Relaxed surfaces of Ru2B3 (P63/mmc)

Miller indices refer to the conventional cell with roughly a = 2.9 Å, c = 12.8 Å. A slab's termination, or an adsorbate's site, needn't be the most stable one. Unless it was free, the lattice is the bulk crystal's, which may come from another functional.

A (10-10) slab (24 B and 16 Ru atoms), relaxed in RPBE:
40
Lattice="2.9334 0 0 0 12.8634 0 0 0 22.888" pbc="T T F"
B 1.467 0.372 7.327
B 1.467 6.06 7.327
Ru 1.467 8.192 7.335
Ru 1.467 11.103 7.335
B 1.467 3.216 7.385
B 0 6.784 7.988
B 0 9.648 7.96
B 0 12.511 7.988
Ru 0 1.823 8.07
Ru 0 4.608 8.07
B 0 0.387 9.748
B 0 6.045 9.748
B 0 3.216 9.792
Ru 0 8.223 9.762
Ru 0 11.072 9.762
Ru 1.467 1.8 10.615
Ru 1.467 4.632 10.615
B 1.467 6.818 10.592
B 1.467 9.648 10.567
B 1.467 12.478 10.592
B 1.467 0.386 12.296
B 1.467 3.216 12.321
B 1.467 6.046 12.296
Ru 1.467 8.232 12.273
Ru 1.467 11.064 12.273
Ru 0 1.791 13.126
Ru 0 4.641 13.126
B 0 6.819 13.14
B 0 9.648 13.096
B 0 12.477 13.14
Ru 0 8.255 14.818
Ru 0 11.04 14.818
B 0 0.352 14.9
B 0 3.216 14.928
B 0 6.079 14.9
B 1.467 9.648 15.503
Ru 1.467 1.76 15.553
Ru 1.467 4.671 15.553
B 1.467 6.804 15.561
B 1.467 12.492 15.561

A (10-10) slab with H added as an adsorbate (72 B, 1 H and 48 Ru atoms), relaxed in RPBE with the first 60 atoms held:
121
Lattice="8.8002 0 0 0 12.8634 0 0 0 22.888" pbc="T T F"
B 1.467 0.372 6.077
B 4.4 0.372 6.077
B 7.333 0.372 6.077
B 1.467 3.216 6.135
B 4.4 3.216 6.135
B 7.333 3.216 6.135
B 1.467 6.06 6.077
B 4.4 6.06 6.077
B 7.333 6.06 6.077
Ru 1.467 8.192 6.085
Ru 4.4 8.192 6.085
Ru 7.333 8.192 6.085
Ru 1.467 11.103 6.085
Ru 4.4 11.103 6.085
Ru 7.333 11.103 6.085
B 0 6.784 6.738
B 2.933 6.784 6.738
B 5.867 6.784 6.738
B 0 9.648 6.71
B 2.933 9.648 6.71
B 5.867 9.648 6.71
B 0 12.511 6.738
B 2.933 12.511 6.738
B 5.867 12.511 6.738
Ru 0 1.823 6.82
Ru 2.933 1.823 6.82
Ru 5.867 1.823 6.82
Ru 0 4.608 6.82
Ru 2.933 4.608 6.82
Ru 5.867 4.608 6.82
B 0 0.387 8.498
B 2.933 0.387 8.498
B 5.867 0.387 8.498
B 0 3.216 8.542
B 2.933 3.216 8.542
B 5.867 3.216 8.542
B 0 6.045 8.498
B 2.933 6.045 8.498
B 5.867 6.045 8.498
Ru 0 8.223 8.512
Ru 2.933 8.223 8.512
Ru 5.867 8.223 8.512
Ru 0 11.072 8.512
Ru 2.933 11.072 8.512
Ru 5.867 11.072 8.512
B 1.467 6.818 9.342
B 4.4 6.818 9.342
B 7.333 6.818 9.342
B 1.467 9.648 9.317
B 4.4 9.648 9.317
B 7.333 9.648 9.317
B 1.467 12.478 9.342
B 4.4 12.478 9.342
B 7.333 12.478 9.342
Ru 1.467 1.8 9.365
Ru 4.4 1.8 9.365
Ru 7.333 1.8 9.365
Ru 1.467 4.632 9.365
Ru 4.4 4.632 9.365
Ru 7.333 4.632 9.365
B 1.467 0.381 11.044
B 4.4 0.38 11.044
B 7.333 0.38 11.044
B 1.467 6.05 11.044
B 4.4 6.051 11.044
B 7.333 6.051 11.044
Ru 1.467 8.233 11.019
Ru 4.4 8.234 11.02
Ru 7.334 8.234 11.02
Ru 1.467 11.062 11.019
Ru 4.4 11.061 11.02
Ru 7.334 11.061 11.02
B 1.467 3.216 11.06
B 4.407 3.216 11.063
B 7.327 3.216 11.063
B 2.935 9.648 11.847
B 5.867 9.648 11.844
B 8.799 9.648 11.847
Ru 2.935 1.794 11.867
Ru 5.867 1.791 11.875
Ru 8.798 1.794 11.867
Ru 2.935 4.638 11.867
Ru 5.867 4.64 11.875
Ru 8.798 4.638 11.867
B 0.003 6.816 11.89
B 2.93 6.816 11.89
B 5.867 6.818 11.885
B 0.003 12.479 11.89
B 2.93 12.479 11.89
B 5.867 12.477 11.885
B 2.96 3.216 13.607
B 8.773 3.216 13.607
Ru 0.005 8.252 13.567
Ru 2.928 8.252 13.567
Ru 5.867 8.255 13.561
Ru 0.005 11.044 13.567
Ru 2.928 11.044 13.567
Ru 5.867 11.04 13.561
B 5.867 0.35 13.653
B 0.007 0.367 13.651
B 2.926 0.367 13.651
B 5.867 3.216 13.67
B 0.007 6.065 13.651
B 2.926 6.065 13.651
B 5.867 6.082 13.653
B 4.396 9.648 14.242
B 7.338 9.648 14.242
Ru 1.467 1.805 14.319
Ru 4.405 1.761 14.302
Ru 7.328 1.761 14.302
Ru 1.467 4.626 14.319
Ru 4.405 4.671 14.302
Ru 7.328 4.671 14.302
B 1.467 6.772 14.322
B 4.394 6.81 14.293
B 7.34 6.81 14.293
B 1.467 9.648 14.267
B 1.467 12.523 14.322
B 4.394 12.486 14.293
B 7.34 12.486 14.293
H 1.467 3.216 15.49

A (10-10) slab with H added as an adsorbate (72 B, 1 H and 48 Ru atoms), relaxed in RPBE with the first 60 atoms held:
121
Lattice="8.8002 0 0 0 12.8634 0 0 0 22.888" pbc="T T F"
B 1.467 0.372 6.077
B 4.4 0.372 6.077
B 7.333 0.372 6.077
B 1.467 3.216 6.135
B 4.4 3.216 6.135
B 7.333 3.216 6.135
B 1.467 6.06 6.077
B 4.4 6.06 6.077
B 7.333 6.06 6.077
Ru 1.467 8.192 6.085
Ru 4.4 8.192 6.085
Ru 7.333 8.192 6.085
Ru 1.467 11.103 6.085
Ru 4.4 11.103 6.085
Ru 7.333 11.103 6.085
B 0 6.784 6.738
B 2.933 6.784 6.738
B 5.867 6.784 6.738
B 0 9.648 6.71
B 2.933 9.648 6.71
B 5.867 9.648 6.71
B 0 12.511 6.738
B 2.933 12.511 6.738
B 5.867 12.511 6.738
Ru 0 1.823 6.82
Ru 2.933 1.823 6.82
Ru 5.867 1.823 6.82
Ru 0 4.608 6.82
Ru 2.933 4.608 6.82
Ru 5.867 4.608 6.82
B 0 0.387 8.498
B 2.933 0.387 8.498
B 5.867 0.387 8.498
B 0 3.216 8.542
B 2.933 3.216 8.542
B 5.867 3.216 8.542
B 0 6.045 8.498
B 2.933 6.045 8.498
B 5.867 6.045 8.498
Ru 0 8.223 8.512
Ru 2.933 8.223 8.512
Ru 5.867 8.223 8.512
Ru 0 11.072 8.512
Ru 2.933 11.072 8.512
Ru 5.867 11.072 8.512
B 1.467 6.818 9.342
B 4.4 6.818 9.342
B 7.333 6.818 9.342
B 1.467 9.648 9.317
B 4.4 9.648 9.317
B 7.333 9.648 9.317
B 1.467 12.478 9.342
B 4.4 12.478 9.342
B 7.333 12.478 9.342
Ru 1.467 1.8 9.365
Ru 4.4 1.8 9.365
Ru 7.333 1.8 9.365
Ru 1.467 4.632 9.365
Ru 4.4 4.632 9.365
Ru 7.333 4.632 9.365
B 1.467 0.381 11.042
B 4.401 0.382 11.043
B 7.333 0.382 11.043
B 4.394 6.049 11.047
B 7.339 6.049 11.047
B 1.467 6.054 11.046
Ru 1.467 8.234 11.017
Ru 4.4 8.231 11.017
Ru 7.334 8.231 11.017
Ru 1.467 11.062 11.015
Ru 4.401 11.061 11.017
Ru 7.332 11.061 11.017
B 1.467 3.217 11.062
B 4.398 3.218 11.069
B 7.336 3.218 11.069
B 0 9.645 11.838
B 2.933 9.645 11.838
B 5.867 9.645 11.842
Ru 0.002 1.79 11.874
Ru 2.931 1.79 11.874
Ru 5.867 1.793 11.874
Ru 0.01 4.644 11.882
Ru 2.923 4.644 11.882
Ru 5.867 4.641 11.876
B 0.004 6.823 11.903
B 2.929 6.823 11.903
B 5.867 6.817 11.884
B 0 12.473 11.884
B 2.933 12.473 11.884
B 5.867 12.479 11.882
B 2.934 0.347 13.645
B 5.867 0.345 13.646
B 8.799 0.347 13.645
Ru 2.945 8.273 13.553
Ru 5.867 8.254 13.559
Ru 8.789 8.273 13.553
Ru 0.009 11.04 13.562
Ru 2.924 11.04 13.562
Ru 5.867 11.037 13.553
B 0.017 3.2 13.668
B 2.917 3.2 13.668
B 5.867 3.224 13.683
B 0.061 6.103 13.661
B 2.873 6.103 13.661
B 5.867 6.078 13.652
B 4.397 9.653 14.235
B 7.336 9.653 14.235
Ru 1.467 1.735 14.316
Ru 4.402 1.761 14.29
Ru 7.331 1.761 14.29
Ru 1.467 4.603 14.312
Ru 4.381 4.672 14.284
Ru 7.352 4.672 14.284
B 4.38 6.801 14.27
B 7.353 6.801 14.27
B 1.467 9.614 14.257
B 1.467 12.476 14.294
B 4.399 12.488 14.296
B 7.335 12.488 14.296
B 1.467 6.819 14.588
H 1.467 6.883 15.798

A (10-10) slab with H added as an adsorbate (72 B, 1 H and 48 Ru atoms), relaxed in RPBE with the first 60 atoms held:
121
Lattice="8.8002 0 0 0 12.8634 0 0 0 22.888" pbc="T T F"
B 1.467 0.372 6.077
B 4.4 0.372 6.077
B 7.333 0.372 6.077
B 1.467 3.216 6.135
B 4.4 3.216 6.135
B 7.333 3.216 6.135
B 1.467 6.06 6.077
B 4.4 6.06 6.077
B 7.333 6.06 6.077
Ru 1.467 8.192 6.085
Ru 4.4 8.192 6.085
Ru 7.333 8.192 6.085
Ru 1.467 11.103 6.085
Ru 4.4 11.103 6.085
Ru 7.333 11.103 6.085
B 0 6.784 6.738
B 2.933 6.784 6.738
B 5.867 6.784 6.738
B 0 9.648 6.71
B 2.933 9.648 6.71
B 5.867 9.648 6.71
B 0 12.511 6.738
B 2.933 12.511 6.738
B 5.867 12.511 6.738
Ru 0 1.823 6.82
Ru 2.933 1.823 6.82
Ru 5.867 1.823 6.82
Ru 0 4.608 6.82
Ru 2.933 4.608 6.82
Ru 5.867 4.608 6.82
B 0 0.387 8.498
B 2.933 0.387 8.498
B 5.867 0.387 8.498
B 0 3.216 8.542
B 2.933 3.216 8.542
B 5.867 3.216 8.542
B 0 6.045 8.498
B 2.933 6.045 8.498
B 5.867 6.045 8.498
Ru 0 8.223 8.512
Ru 2.933 8.223 8.512
Ru 5.867 8.223 8.512
Ru 0 11.072 8.512
Ru 2.933 11.072 8.512
Ru 5.867 11.072 8.512
B 1.467 6.818 9.342
B 4.4 6.818 9.342
B 7.333 6.818 9.342
B 1.467 9.648 9.317
B 4.4 9.648 9.317
B 7.333 9.648 9.317
B 1.467 12.478 9.342
B 4.4 12.478 9.342
B 7.333 12.478 9.342
Ru 1.467 1.8 9.365
Ru 4.4 1.8 9.365
Ru 7.333 1.8 9.365
Ru 1.467 4.632 9.365
Ru 4.4 4.632 9.365
Ru 7.333 4.632 9.365
B 1.467 0.383 11.04
B 4.402 0.384 11.043
B 7.331 0.384 11.043
B 1.467 6.05 11.043
B 4.401 6.048 11.044
B 7.332 6.048 11.044
Ru 1.467 8.233 11.017
Ru 4.4 8.233 11.02
Ru 7.333 8.233 11.02
Ru 1.467 11.061 11.016
Ru 4.401 11.062 11.018
Ru 7.333 11.062 11.018
B 1.467 3.215 11.062
B 4.401 3.215 11.069
B 7.333 3.215 11.069
B 5.867 9.647 11.847
B 0 9.65 11.843
B 2.933 9.65 11.843
Ru 0.006 1.792 11.88
Ru 2.928 1.792 11.88
Ru 5.867 1.793 11.881
Ru 0.003 4.639 11.876
Ru 2.931 4.639 11.876
Ru 5.867 4.639 11.877
B 0.001 6.821 11.885
B 2.933 6.821 11.885
B 5.867 6.817 11.886
B 0 12.471 11.879
B 2.934 12.471 11.879
B 5.867 12.479 11.887
B 0.012 0.353 13.593
B 2.921 0.353 13.593
B 2.936 6.08 13.638
B 8.797 6.08 13.638
Ru 0.006 8.257 13.566
Ru 2.927 8.257 13.566
Ru 5.867 8.256 13.56
Ru 2.936 11.041 13.565
Ru 5.867 11.043 13.562
Ru 8.798 11.041 13.565
B 5.867 0.351 13.653
B 0.016 3.207 13.686
B 2.917 3.207 13.686
B 5.867 3.209 13.686
B 5.867 6.082 13.651
B 4.396 9.65 14.235
B 7.338 9.65 14.235
Ru 1.467 1.769 14.342
Ru 4.392 1.758 14.302
Ru 7.342 1.758 14.302
Ru 1.467 4.688 14.315
Ru 4.4 4.671 14.294
Ru 7.334 4.671 14.294
B 1.467 6.803 14.29
B 4.398 6.804 14.3
B 7.336 6.804 14.3
B 1.467 9.67 14.261
B 4.386 12.494 14.296
B 7.347 12.494 14.296
B 1.467 12.502 14.425
H 1.467 0.27 15.579
